Relaxed structures from a DFT study of Hg on Si's site in Si3N4 (P63/m)

They can include metastable forms and reference structures, such as a clean host or a free molecule. Learned potentials proposed many of the starting structures, and made any amorphous part.

A periodic cell (HgN96Si71, charge -1, net moment 1 μB), relaxed in HSE06:
168
Lattice="0 -13.173 0 11.4082 -6.5865 0 -3.8027 6.5865 11.6245" pbc="T T T"
N 8.642 -15.39 0.721
Si 5.448 -14.685 0.712
Si 10.025 -14.355 0.728
N 5.231 -12.962 0.722
N 1.378 -11.223 0.731
N 8.944 -11.222 0.731
Si -0.21 -10.524 0.727
Si 7.37 -10.493 0.737
N -0.002 -8.803 0.729
N 4.784 -8.741 0.73
Si 1.593 -8.141 0.742
Si 9.129 -8.115 0.75
Si 6.188 -7.733 0.739
N 1.477 -6.421 0.749
N 8.986 -6.379 0.748
N 5.184 -4.612 0.727
Si 3.597 -3.893 0.731
N 3.881 -2.192 0.708
Si 2.52 -14.304 0.786
N 7.534 -8.784 0.8
N 1.24 -2.146 1.068
N 10.391 -17.596 2.185
Si 7.822 -15.859 2.166
N 6.253 -15.132 2.174
N 10.009 -13.38 2.16
N 2.507 -13.324 2.229
Si 5.179 -12.02 2.181
Si 2.232 -11.632 2.193
Si 9.825 -11.647 2.167
N 3.817 -10.958 2.177
N 6.577 -11.002 2.191
Si 4.014 -9.252 2.189
N 2.417 -8.588 2.199
N 10.017 -8.569 2.193
N 6.174 -6.782 2.191
Si 1.393 -5.433 2.179
Si 8.98 -5.435 2.19
Si 6.007 -5.06 2.184
N 0.01 -4.389 2.195
N 2.811 -4.437 2.183
N 7.601 -4.394 2.189
Si 0.226 -2.658 2.262
N 8.633 -15.348 3.598
Si 5.386 -14.695 3.615
Si 10.031 -14.323 3.617
N 5.22 -12.97 3.63
N 1.378 -11.195 3.639
N 8.982 -11.204 3.624
Si -0.211 -10.501 3.635
Si 7.395 -10.498 3.633
N -0.003 -8.784 3.633
N 4.821 -8.748 3.636
Si 1.587 -8.109 3.641
Si 9.197 -8.111 3.644
Si 6.227 -7.735 3.639
N 1.412 -6.384 3.635
N 9.009 -6.384 3.643
N 5.182 -4.604 3.639
Si 3.592 -3.912 3.632
N 3.795 -2.197 3.619
Si 2.418 -1.146 3.648
N 7.601 -8.781 3.655
N 1.003 -2.145 3.728
Si 7.81 -2.667 5.035
Si 5.186 -12.021 5.078
Si 2.218 -11.648 5.09
N 3.81 -10.973 5.076
N 6.589 -11 5.085
Si 4.015 -9.259 5.082
N 2.429 -8.559 5.089
N -1.396 -6.784 5.06
N 6.197 -6.784 5.09
Si 1.381 -5.43 5.085
Si 8.985 -5.432 5.092
Si -1.588 -5.063 5.077
Si 6.016 -5.057 5.089
N 0.001 -4.386 5.106
N 2.786 -4.414 5.084
N 7.608 -4.386 5.075
Si 0.202 -2.666 5.139
N -1.39 -1.978 5.106
N 6.218 -1.979 5.06
N 2.405 -0.195 5.105
N -1.015 2.168 5.086
N 8.611 -15.319 6.444
N 5.211 -12.971 6.526
N 1.383 -11.187 6.536
N 8.98 -11.198 6.53
Si -0.208 -10.499 6.538
Si 7.394 -10.5 6.537
N -0.001 -8.784 6.536
N 4.83 -8.763 6.528
N 7.596 -8.783 6.548
Si 1.591 -8.106 6.54
Si 9.185 -8.109 6.547
Si -1.381 -7.734 6.518
Si 6.225 -7.735 6.539
N 1.418 -6.383 6.532
N 9.013 -6.383 6.543
N 5.179 -4.616 6.542
Si 3.591 -3.912 6.535
N 3.798 -2.195 6.519
Si 5.394 -1.527 6.523
Si 2.423 -1.148 6.549
N 1.015 -2.159 6.576
N -1.294 -6.739 7.936
Si 7.832 -2.656 7.91
Si 5.179 -12.023 7.979
N 3.801 -10.98 7.969
N 6.588 -11.009 7.986
Si 4.023 -9.273 7.973
N 2.455 -8.543 7.98
N 6.201 -6.793 7.996
Si 1.375 -5.434 7.984
Si 6.022 -5.059 7.999
Si -1.572 -5.047 7.976
N 0.013 -4.372 8.002
N 2.774 -4.417 7.977
N 7.615 -4.388 7.981
Si 0.207 -2.665 8.011
N -1.391 -2.004 7.989
N 6.215 -1.983 7.974
N 2.374 -0.194 7.997
Si -2.41 1.156 7.998
Si 2.207 1.527 7.992
N -0.99 2.15 7.987
N -2.564 4.442 9.105
Si 7.395 -10.524 9.444
N 4.839 -8.804 9.423
N 7.603 -8.803 9.447
Si 1.647 -8.098 9.445
Si 6.221 -7.768 9.43
Si -1.281 -7.717 9.381
N 1.428 -6.376 9.442
N -2.425 -4.638 9.439
N 5.141 -4.636 9.436
Si 3.567 -3.907 9.431
N 3.731 -2.198 9.372
Si -2.211 -1.554 9.443
Si 5.325 -1.529 9.418
Si 2.385 -1.146 9.445
N -2.327 0.166 9.428
N 5.184 0.207 9.421
N 1.383 1.976 9.448
Si -0.204 2.694 9.44
N 0.08 -8.778 9.451
N 0.981 -2.154 9.466
N 3.807 -10.992 10.893
N 6.59 -11.031 10.898
Si 4.043 -9.286 10.885
N 2.494 -8.53 10.89
N -1.374 -6.815 10.896
N 6.12 -6.849 10.891
Si 1.382 -5.429 10.895
Si -1.59 -5.097 10.897
Si 5.932 -5.123 10.895
N 7.563 -4.713 10.901
N -0.004 -4.4 10.901
N 2.77 -4.394 10.896
Si 0.192 -2.684 10.909
N -1.398 -2.009 10.905
N 5.941 -1.977 10.896
N 2.38 -0.206 10.905
Si -2.353 1.074 10.901
Si 5.178 1.123 10.897
Si 2.211 1.52 10.9
N -1.006 2.165 10.898
Hg -3.489 4.001 10.898

A periodic cell (HgN96Si71, charge -3, net moment 1 μB), relaxed in HSE06:
168
Lattice="0 -13.173 0 11.4082 -6.5865 0 -3.8027 6.5865 11.6245" pbc="T T T"
Si 11.164 -17.092 0.724
N 8.61 -15.332 0.724
Si 5.389 -14.665 0.724
Si 10.025 -14.326 0.725
N 5.183 -12.954 0.724
N 8.972 -11.26 0.727
N 1.387 -11.155 0.724
Si 7.415 -10.433 0.725
N -0.009 -8.787 0.728
N 7.495 -8.824 0.723
N 4.734 -8.691 0.726
Si 1.592 -8.149 0.728
Si 6.278 -7.769 0.724
Hg 10.808 -7.018 0.723
N 1.469 -6.426 0.727
N 8.772 -6.162 0.724
N 5.178 -4.597 0.725
Si 3.589 -3.909 0.726
N 1.134 -2.378 0.726
N 3.816 -2.196 0.724
Si 2.405 -1.191 0.726
N 10.344 -17.517 2.2
Si 7.801 -15.812 2.186
N 6.234 -15.084 2.173
N 2.398 -13.392 2.179
N 10.009 -13.39 2.183
Si 5.193 -12.009 2.18
Si 2.211 -11.658 2.172
Si 9.822 -11.646 2.17
N 3.801 -10.978 2.183
N 6.605 -11.045 2.189
Si 4.01 -9.252 2.169
N 2.403 -8.592 2.199
N 6.157 -6.775 2.187
Si 1.417 -5.479 2.178
Si 8.909 -5.379 2.173
Si 5.995 -5.065 2.186
N 0.038 -4.48 2.192
N 2.811 -4.444 2.186
Si 0.238 -2.766 2.222
N 10.153 -8.686 2.338
N 7.544 -4.32 2.258
N 8.619 -15.323 3.641
Si 5.402 -14.678 3.63
Si 10.031 -14.323 3.635
N 5.19 -12.963 3.639
N 1.365 -11.214 3.627
N 8.976 -11.236 3.639
Si -0.222 -10.496 3.633
Si 7.404 -10.493 3.615
N 4.823 -8.761 3.629
Si 1.591 -8.124 3.646
Si 9.237 -8.123 3.573
Si 6.248 -7.744 3.609
N 1.441 -6.402 3.648
N 8.995 -6.37 3.62
Si 3.59 -3.912 3.641
N 3.828 -2.199 3.626
Si 2.442 -1.172 3.636
N -0.001 -8.782 3.662
N 7.618 -8.785 3.662
N 5.167 -4.613 3.65
N 1.122 -2.264 3.666
Si 5.184 -12.011 5.084
Si 2.21 -11.658 5.078
N 3.799 -10.975 5.079
N 6.588 -10.997 5.082
Si 4.024 -9.262 5.077
N 2.432 -8.57 5.097
N -1.392 -6.793 5.094
N 6.196 -6.794 5.082
Si 1.382 -5.431 5.086
Si 8.982 -5.447 5.072
Si -1.59 -5.067 5.082
Si 6.016 -5.069 5.087
N 0.001 -4.393 5.093
N 2.791 -4.423 5.096
N 7.607 -4.39 5.104
Si 0.209 -2.666 5.078
Si 7.817 -2.675 5.087
N 6.238 -1.959 5.077
N -1.362 -1.943 5.11
N 2.393 -0.209 5.085
N -1.021 2.172 5.089
N 8.63 -15.351 6.534
N 5.203 -12.961 6.531
N 1.376 -11.207 6.531
N 8.977 -11.214 6.54
Si -0.212 -10.506 6.536
Si 7.394 -10.498 6.532
N 0.005 -8.788 6.548
N 4.829 -8.76 6.533
N 7.612 -8.785 6.546
Si 1.595 -8.109 6.543
Si 9.206 -8.105 6.534
Si -1.379 -7.747 6.541
Si 6.237 -7.74 6.529
N 1.41 -6.384 6.539
N 9.007 -6.38 6.542
N 5.179 -4.619 6.542
Si 3.596 -3.911 6.545
N 1.025 -2.183 6.546
N 3.808 -2.196 6.518
Si 5.401 -1.513 6.535
Si 2.424 -1.16 6.542
Si 5.182 -12.033 8.002
N 3.804 -10.977 7.968
N 6.583 -10.998 7.982
Si 4.021 -9.264 7.986
N 2.438 -8.55 7.99
N -1.404 -6.795 7.993
N 6.21 -6.791 7.982
Si 1.384 -5.426 7.991
Si -1.593 -5.07 7.994
Si 6.016 -5.064 7.997
N -0.002 -4.392 7.989
N 2.788 -4.414 7.992
N 7.605 -4.388 7.994
Si 0.218 -2.674 7.997
Si 7.812 -2.663 8.001
N -1.373 -1.983 7.99
N 6.242 -1.939 7.961
N 2.391 -0.209 7.99
Si -2.426 1.156 7.99
Si 2.214 1.514 7.988
N -1.014 2.163 7.983
Si 7.383 -10.494 9.439
N 0.027 -8.786 9.444
N 7.604 -8.781 9.421
N 4.817 -8.736 9.431
Si 1.6 -8.094 9.442
Si -1.36 -7.759 9.442
Si 6.23 -7.734 9.44
N 1.39 -6.378 9.433
N -2.439 -4.629 9.445
N 5.173 -4.648 9.44
N 1.021 -2.178 9.448
N 3.814 -2.198 9.408
Si -2.212 -1.536 9.434
N -2.365 0.186 9.431
N 1.365 1.974 9.423
Si -0.213 2.673 9.437
N -2.68 4.325 9.412
Si 3.601 -3.907 9.461
Si 5.433 -1.535 9.499
Si 2.443 -1.159 9.463
N 5.192 0.217 9.453
N 6.35 -2.1 10.732
N 3.741 -10.907 10.814
Si 5.107 -11.965 10.9
N 6.541 -10.93 10.873
Si 4 -9.226 10.887
N 2.432 -8.499 10.898
N -1.402 -6.806 10.898
N 6.205 -6.803 10.893
Si 1.391 -5.422 10.894
Si -1.592 -5.071 10.901
Si 6.018 -5.059 10.908
N 2.803 -4.459 10.886
N 7.643 -4.479 10.891
N -0.002 -4.392 10.889
Si 7.842 -2.765 10.855
Si 0.207 -2.666 10.907
N -1.4 -2.005 10.882
N 2.354 -0.189 10.886
Si -2.387 1.108 10.9
Si 2.192 1.521 10.889
N -0.992 2.142 10.891
